Relaxed structures: Pnma SrCaGe(001) on P63mc CdSe(10-10)

3 cells of SrCaGe(001) on 4 of CdSe(10-10), with [100] along [1-21-3]; the film is strained by +4.0% and −1.8% in the plane and −0.5% along its normal. The learned potential PET-MAD placed the film on the substrate, for up to three pairs of terminations. DFT then relaxed up to 6 Å on each side of the interface, with the rest of the substrate held and the rest of the film rigid, and the same atoms of each slab alone.

The interface (30 Ca, 48 Cd, 30 Ge, 48 Se and 30 Sr atoms), relaxed in r2SCAN+rVV10:
186
Lattice="4.3285 7.0487 0 -12.9854 7.0487 0 0 0 57.6" pbc="T T F"
Se -6.494 4.154 7.231
Se -2.165 4.154 7.231
Se 2.163 4.154 7.231
Se -6.493 11.203 7.231
Cd -10.818 6.535 8.068
Cd -6.49 6.535 8.068
Cd -2.161 6.535 8.068
Cd 2.167 6.535 8.068
Cd -4.328 3.524 8.579
Cd 0 3.524 8.579
Cd -8.657 10.572 8.579
Cd -4.328 10.572 8.579
Se 0.001 0.805 8.699
Se -8.656 7.853 8.699
Se -4.327 7.853 8.699
Se 0.001 7.853 8.699
Se -4.329 4.354 11.133
Se -0.001 4.354 11.133
Se -8.657 11.402 11.133
Se -4.329 11.402 11.133
Cd -8.656 7.003 11.218
Cd -4.328 7.003 11.218
Cd 0.001 7.003 11.218
Cd -8.656 14.052 11.218
Cd -2.164 3.523 12.411
Cd 2.164 3.523 12.411
Se -10.821 7.919 12.411
Se -6.493 7.919 12.411
Se -2.164 7.919 12.411
Se 2.164 7.919 12.411
Cd -6.493 10.571 12.411
Cd -2.164 10.571 12.411
Se -6.493 4.394 14.91
Se -2.164 4.394 14.91
Se 2.164 4.394 14.91
Cd -10.821 7.047 14.91
Cd -6.493 7.047 14.91
Cd -2.164 7.047 14.91
Cd 2.164 7.047 14.91
Se -6.493 11.443 14.91
Se 0 0.87 16.159
Cd -4.329 3.523 16.159
Cd 0 3.523 16.159
Se -8.657 7.919 16.159
Se -4.328 7.919 16.159
Se 0 7.919 16.159
Cd -8.657 10.571 16.159
Cd -4.329 10.571 16.159
Se -4.329 4.394 18.658
Se 0 4.394 18.658
Cd -8.657 7.047 18.658
Cd -4.329 7.047 18.658
Cd 0 7.047 18.658
Cd 4.328 7.047 18.658
Se -8.657 11.443 18.658
Se -4.329 11.443 18.658
Cd -2.164 3.523 19.908
Cd 2.164 3.523 19.908
Se -10.821 7.919 19.908
Se -6.493 7.919 19.908
Se -2.164 7.919 19.908
Se 2.164 7.919 19.908
Cd -6.493 10.571 19.908
Cd -2.164 10.571 19.908
Se -6.493 4.394 22.407
Se -2.164 4.394 22.407
Se 2.164 4.394 22.407
Cd -10.821 7.047 22.407
Cd -6.493 7.047 22.407
Cd -2.164 7.047 22.407
Cd 2.164 7.047 22.407
Se -6.493 11.443 22.407
Se -8.629 8.037 23.522
Cd -0.02 3.418 23.618
Cd -4.337 3.532 23.643
Se -0.006 7.923 23.617
Se -4.314 8.01 23.56
Se 0 0.786 23.696
Cd -4.345 10.694 23.744
Cd -8.605 10.688 23.765
Cd -4.23 7.02 25.937
Cd -8.307 7.159 25.945
Cd -0.263 6.795 25.952
Se -0.476 4.134 26.179
Se -4.583 4.296 26.169
Cd -12.617 6.995 26.243
Se -4.495 11.632 26.18
Cd 2.168 4.175 26.284
Se -8.215 11.404 26.331
Se -10.572 8.55 26.974
Se 2.102 6.914 27.305
Se -2.193 7.772 27.519
Se -6.185 7.869 27.486
Cd -3.21 2.459 27.571
Cd -2.49 10.666 27.705
Cd -6.022 12.079 28.507
Sr 0.097 2.605 28.914
Sr -4.103 5.503 29.067
Sr -8.583 7.725 29.305
Ca -0.19 6.818 29.598
Ca -9.181 11.556 29.7
Ca -4.851 9.04 29.857
Ge -7.704 4.644 29.976
Ge -3.118 2.562 30.11
Ge -11.797 6.855 30.094
Ca -1.486 9.847 31.278
Ca 2.902 7.472 31.38
Ge 1.279 4.826 31.486
Ge -7.43 9.551 31.603
Ca -5.796 12.09 31.575
Ge -3.044 7.242 31.652
Sr -1.96 4.201 32.309
Sr -10.746 8.749 32.344
Sr -6.373 6.375 32.353
Sr -0.009 7.554 33.533
Sr -8.655 12.199 33.533
Sr -4.216 9.82 33.601
Ge -0.833 1.323 34.243
Ge -5.161 3.672 34.243
Ge -9.489 6.022 34.243
Ca 0.775 3.995 34.538
Ca -3.553 6.345 34.538
Ca -7.882 8.694 34.538
Ca -2.643 3.094 35.882
Ca -6.971 5.444 35.882
Ca -11.3 7.793 35.882
Ge -1.037 5.765 36.176
Ge -5.366 8.115 36.176
Ge -9.694 10.464 36.176
Sr 2.42 6.642 36.825
Sr -1.909 8.991 36.825
Sr -6.237 11.341 36.825
Sr 0.251 3.117 38.131
Sr -4.078 5.467 38.131
Sr -8.406 7.816 38.131
Ge -3.202 2.244 38.778
Ge -7.53 4.593 38.778
Ge -11.859 6.943 38.778
Ca -0.477 6.616 39.071
Ca -4.806 8.965 39.071
Ca -9.134 11.315 39.071
Ca 2.94 7.519 40.42
Ca -1.389 9.868 40.42
Ca -5.717 12.218 40.42
Ge 1.331 4.847 40.711
Ge -2.997 7.197 40.711
Ge -7.326 9.546 40.711
Sr -2.119 3.975 41.357
Sr -6.448 6.324 41.357
Sr -10.776 8.674 41.357
Sr 0.046 7.498 42.667
Sr -4.282 9.847 42.667
Sr -8.611 12.197 42.667
Ge -0.833 1.323 43.312
Ge -5.161 3.672 43.312
Ge -9.489 6.022 43.312
Ca 0.775 3.995 43.606
Ca -3.553 6.345 43.606
Ca -7.882 8.694 43.606
Ca -2.643 3.094 44.95
Ca -6.971 5.444 44.95
Ca -11.3 7.793 44.95
Ge -1.037 5.765 45.245
Ge -5.366 8.115 45.245
Ge -9.694 10.464 45.245
Sr 2.395 6.602 45.91
Sr -1.934 8.952 45.91
Sr -6.262 11.301 45.91
Sr 0.228 3.062 47.189
Sr -4.101 5.411 47.189
Sr -8.429 7.761 47.189
Ge -3.146 2.295 47.988
Ge -7.474 4.645 47.988
Ge -11.803 6.995 47.988
Ca -0.434 6.692 48.108
Ca -4.763 9.042 48.108
Ca -9.091 11.391 48.108
Ge 1.283 4.794 49.559
Ge -3.045 7.144 49.559
Ca 2.822 7.342 49.6
Ge -7.374 9.493 49.559
Ca -1.507 9.692 49.6
Ca -5.835 12.041 49.6
Sr -1.8 4.436 50.373
Sr -6.129 6.785 50.373
Sr -10.457 9.135 50.373

The strained slab of Pnma SrCaGe(001) alone (30 Ca, 30 Ge and 30 Sr atoms), relaxed in r2SCAN+rVV10:
90
Lattice="4.3285 7.0487 0 -12.9854 7.0487 0 0 0 34.56" pbc="T T F"
Sr -0.071 2.642 6.642
Sr -4.398 4.992 6.643
Sr -8.722 7.345 6.648
Ca -0.365 6.79 7.431
Ca -4.687 9.132 7.434
Ca -9.027 11.488 7.434
Ge -3.15 2.292 7.464
Ge -7.479 4.639 7.466
Ge -11.808 6.99 7.464
Ca 2.895 7.445 8.922
Ca -1.427 9.796 8.922
Ca -5.762 12.139 8.913
Ge 1.273 4.789 9.042
Ge -3.049 7.139 9.046
Ge -7.381 9.485 9.04
Sr -2.084 4.026 9.832
Sr -6.421 6.374 9.834
Sr -10.747 8.721 9.833
Sr 0.063 7.522 11.124
Sr -4.259 9.88 11.125
Sr -8.588 12.228 11.128
Ge -0.835 1.313 11.788
Ge -5.163 3.662 11.788
Ge -9.492 6.012 11.788
Ca 0.773 3.985 12.083
Ca -3.555 6.335 12.083
Ca -7.884 8.684 12.083
Ca -2.645 3.084 13.427
Ca -6.973 5.434 13.427
Ca -11.302 7.783 13.427
Ge -1.039 5.755 13.721
Ge -5.368 8.104 13.721
Ge -9.696 10.454 13.721
Sr 2.417 6.632 14.369
Sr -1.911 8.981 14.369
Sr -6.239 11.331 14.369
Sr 0.249 3.107 15.676
Sr -4.08 5.457 15.676
Sr -8.408 7.806 15.676
Ge -3.204 2.234 16.323
Ge -7.532 4.583 16.323
Ge -11.861 6.933 16.323
Ca -0.48 6.606 16.616
Ca -4.808 8.955 16.616
Ca -9.137 11.305 16.616
Ca 2.938 7.508 17.965
Ca -1.391 9.858 17.965
Ca -5.72 12.207 17.965
Ge 1.329 4.837 18.256
Ge -2.999 7.187 18.256
Ge -7.328 9.536 18.256
Sr -2.121 3.965 18.902
Sr -6.45 6.314 18.902
Sr -10.778 8.664 18.902
Sr 0.044 7.488 20.212
Sr -4.284 9.837 20.212
Sr -8.613 12.187 20.212
Ge -0.835 1.313 20.857
Ge -5.163 3.662 20.857
Ge -9.492 6.012 20.857
Ca 0.773 3.985 21.151
Ca -3.555 6.335 21.151
Ca -7.884 8.684 21.151
Ca -2.645 3.084 22.495
Ca -6.973 5.434 22.495
Ca -11.302 7.783 22.495
Ge -1.039 5.755 22.789
Ge -5.368 8.104 22.789
Ge -9.696 10.454 22.789
Sr 2.392 6.592 23.455
Sr -1.936 8.942 23.455
Sr -6.265 11.291 23.455
Sr 0.225 3.052 24.734
Sr -4.103 5.401 24.734
Sr -8.431 7.751 24.734
Ge -3.148 2.285 25.533
Ge -7.476 4.635 25.533
Ge -11.805 6.984 25.533
Ca -0.437 6.682 25.652
Ca -4.765 9.032 25.652
Ca -9.093 11.381 25.652
Ge 1.281 4.784 27.104
Ge -3.047 7.134 27.104
Ca 2.82 7.332 27.145
Ge -7.376 9.483 27.104
Ca -1.509 9.682 27.145
Ca -5.837 12.031 27.145
Sr -1.802 4.426 27.918
Sr -6.131 6.775 27.918
Sr -10.459 9.125 27.918
